Relaxed structures: Pm-3m TmTl(110) on Pnma TiSi(001)

6 cells of TmTl(110) on 5 of TiSi(001), with [1-11] along [100]; the film is strained by +1.2% and −0.1% in the plane and −0.3% along its normal. The learned potential PET-MAD placed the film on the substrate, for up to three pairs of terminations. DFT then relaxed up to 6 Å on each side of the interface, with the rest of the substrate held and the rest of the film rigid, and the same atoms of each slab alone.

The interface (50 Si, 50 Ti, 30 Tl and 30 Tm atoms), relaxed in r2SCAN+rVV10:
160
Lattice="0 6.4998 0 -18.1347 0 0 0 0 38.4" pbc="T T F"
Si -15.416 0.216 7.078
Si -11.789 0.216 7.078
Si -8.162 0.216 7.078
Si -4.535 0.216 7.078
Si -0.908 0.216 7.078
Ti -17.23 1.908 7.176
Ti -13.604 1.908 7.176
Ti -9.977 1.908 7.176
Ti -6.35 1.908 7.176
Ti -2.723 1.908 7.176
Si -15.417 3.554 8.003
Si -11.79 3.554 8.003
Si -8.163 3.554 8.003
Si -4.536 3.554 8.003
Si -0.909 3.554 8.003
Ti -17.23 5.382 8.238
Ti -13.603 5.382 8.238
Ti -9.976 5.382 8.238
Ti -6.349 5.382 8.238
Ti -2.722 5.382 8.238
Ti -15.416 1.163 9.526
Ti -11.789 1.163 9.526
Ti -8.162 1.163 9.526
Ti -4.535 1.163 9.526
Ti -0.908 1.163 9.526
Si -17.229 2.981 9.561
Si -13.602 2.981 9.561
Si -9.975 2.981 9.561
Si -6.348 2.981 9.561
Si -2.721 2.981 9.561
Si -17.229 6.213 10.637
Si -13.602 6.213 10.637
Si -9.975 6.213 10.637
Si -6.348 6.213 10.637
Si -2.721 6.213 10.637
Ti -15.415 4.403 10.686
Ti -11.788 4.403 10.686
Ti -8.161 4.403 10.686
Ti -4.534 4.403 10.686
Ti -0.907 4.403 10.686
Ti -17.228 2.107 11.974
Ti -13.601 2.107 11.974
Ti -9.974 2.107 11.974
Ti -6.347 2.107 11.974
Ti -2.72 2.107 11.974
Si -15.415 0.286 12.056
Si -11.787 0.286 12.056
Si -8.161 0.286 12.056
Si -4.534 0.286 12.056
Si -0.907 0.286 12.056
Si -15.415 3.536 13.106
Si -11.787 3.536 13.106
Si -8.161 3.536 13.106
Si -4.534 3.536 13.106
Si -0.907 3.536 13.106
Ti -2.719 5.349 13.176
Ti -17.226 5.353 13.18
Ti -13.601 5.361 13.201
Ti -9.975 5.351 13.188
Ti -6.347 5.352 13.192
Ti -0.913 1.138 14.449
Ti -11.799 1.149 14.481
Ti -8.148 1.137 14.48
Ti -4.527 1.143 14.497
Ti -15.422 1.151 14.479
Si -17.229 2.966 14.537
Si -2.721 2.969 14.529
Si -13.605 2.968 14.569
Si -9.977 2.957 14.583
Si -6.346 2.968 14.551
Ti -15.421 4.431 15.65
Si -17.229 6.225 15.595
Si -13.621 6.238 15.63
Si -9.986 6.227 15.591
Si -6.319 6.203 15.618
Si -2.734 6.194 15.591
Ti -11.805 4.383 15.724
Ti -8.159 4.392 15.698
Ti -4.533 4.351 15.744
Ti -0.906 4.397 15.652
Ti -17.256 2.107 16.913
Ti -6.345 2.118 16.934
Ti -2.682 2.103 16.882
Si -0.922 0.274 17.032
Ti -13.623 2.132 16.997
Ti -9.979 2.093 17.024
Si -15.438 0.317 17.139
Si -11.832 0.289 17.1
Si -8.128 0.272 17.071
Si -4.494 0.288 17.164
Si -15.489 3.518 17.998
Ti -10.009 5.279 17.96
Si -0.887 3.442 18.094
Ti -2.667 5.194 18.064
Ti -17.279 5.311 18.081
Ti -13.663 5.264 18.118
Ti -6.271 5.252 18.098
Si -4.518 3.308 18.208
Si -11.768 3.429 18.246
Si -8.152 3.503 18.185
Tm -12.1 0.762 19.923
Tm -3.826 0.968 19.898
Tm -15.635 1.501 19.871
Tl -9.173 0.768 19.977
Tl -0.718 1.033 19.955
Tm -6.579 2.689 20.399
Tm -9.803 3.924 20.5
Tl -15.723 5.008 20.496
Tl -3.748 4.285 20.639
Tl -12.899 3.741 20.741
Tm -0.715 4.359 20.709
Tl -6.556 5.946 20.802
Tl -14.355 1.353 22.915
Tl -11.337 5.813 22.927
Tm -17.343 0.25 22.956
Tm -8.425 0.41 23.034
Tm -2.312 2.466 23.02
Tl -5.261 1.356 23.055
Tl -17.288 3.32 23.111
Tl -2.219 5.837 23.11
Tm -11.401 2.48 23.158
Tl -8.314 3.568 23.163
Tm -14.37 4.696 23.186
Tm -5.287 4.638 23.262
Tm -12.83 0.294 25.721
Tm -3.763 0.294 25.721
Tl -9.807 1.378 25.721
Tl -0.74 1.378 25.721
Tm -15.852 2.461 25.721
Tm -6.785 2.461 25.721
Tl -12.83 3.544 25.721
Tl -3.763 3.544 25.721
Tm -9.807 4.628 25.721
Tm -0.74 4.628 25.721
Tl -15.852 5.711 25.721
Tl -6.785 5.711 25.721
Tm -17.362 0.299 28.392
Tm -8.294 0.299 28.392
Tl -14.338 1.389 28.396
Tl -5.271 1.389 28.396
Tm -11.317 2.465 28.392
Tm -2.249 2.465 28.392
Tl -17.36 3.555 28.396
Tl -8.293 3.555 28.396
Tm -14.339 4.632 28.392
Tm -5.272 4.632 28.392
Tl -11.316 5.722 28.396
Tl -2.248 5.722 28.396
Tm -12.831 0.301 31.088
Tm -3.764 0.301 31.088
Tm -15.854 2.467 31.088
Tm -6.787 2.467 31.088
Tm -9.809 4.634 31.088
Tm -0.742 4.634 31.088
Tl -9.808 1.381 31.197
Tl -0.741 1.381 31.197
Tl -12.831 3.547 31.197
Tl -3.763 3.547 31.197
Tl -15.853 5.714 31.197
Tl -6.786 5.714 31.197

The strained slab of Pm-3m TmTl(110) alone (30 Tl and 30 Tm atoms), relaxed in r2SCAN+rVV10:
60
Lattice="0 6.4998 0 -18.1347 0 0 0 0 24" pbc="T T F"
Tl -9.688 1.608 6.646
Tl -0.604 1.572 6.643
Tl -12.694 3.742 6.641
Tl -3.645 3.771 6.644
Tl -15.732 5.938 6.646
Tl -6.649 5.907 6.644
Tm -12.714 0.47 6.813
Tm -3.659 0.467 6.788
Tm -15.749 2.635 6.789
Tm -6.668 2.635 6.813
Tm -9.704 4.804 6.788
Tm -0.625 4.8 6.817
Tm -17.374 0.3 9.437
Tm -8.319 0.283 9.435
Tl -14.354 1.361 9.394
Tl -5.299 1.372 9.395
Tm -11.329 2.466 9.437
Tm -2.274 2.455 9.433
Tl -17.388 3.536 9.396
Tl -8.309 3.529 9.393
Tm -14.363 4.614 9.434
Tm -5.286 4.635 9.438
Tl -11.345 5.702 9.394
Tl -2.264 5.701 9.395
Tm -12.868 0.258 12.019
Tm -3.8 0.258 12.019
Tl -9.845 1.341 12.019
Tl -0.778 1.341 12.019
Tm -15.89 2.424 12.019
Tm -6.823 2.424 12.019
Tl -12.868 3.507 12.019
Tl -3.8 3.507 12.019
Tm -9.845 4.591 12.019
Tm -0.778 4.591 12.019
Tl -15.89 5.674 12.019
Tl -6.823 5.674 12.019
Tm -17.399 0.262 14.689
Tm -8.332 0.262 14.689
Tl -14.376 1.352 14.694
Tl -5.308 1.352 14.694
Tm -11.354 2.429 14.689
Tm -2.287 2.429 14.689
Tl -17.398 3.518 14.694
Tl -8.331 3.518 14.694
Tm -14.377 4.595 14.689
Tm -5.31 4.595 14.689
Tl -11.353 5.685 14.694
Tl -2.286 5.685 14.694
Tm -12.869 0.264 17.386
Tm -3.802 0.264 17.386
Tm -15.892 2.43 17.386
Tm -6.824 2.43 17.386
Tm -9.847 4.597 17.386
Tm -0.779 4.597 17.386
Tl -9.846 1.344 17.494
Tl -0.779 1.344 17.494
Tl -12.868 3.51 17.494
Tl -3.801 3.51 17.494
Tl -15.891 5.677 17.494
Tl -6.824 5.677 17.494
